Relaxed crystal structures

Mn3SnC (R-3m), relaxed in PBE:
{"group": "R-3m", "cell": {"a": 5.442, "c": 7.073}, "sites": [["Mn", "9d", 0.5, 0, 0.5], ["Sn", "3b", 0, 0, 0.5], ["C", "3a", 0, 0, 0]]}

MnRu3C (Pm-3m), relaxed in PBE:
{"group": "Pm-3m", "cell": {"a": 4.006}, "sites": [["Ru", "3c", 0, 0.5, 0.5], ["Mn", "1a", 0, 0, 0], ["C", "1b", 0.5, 0.5, 0.5]]}
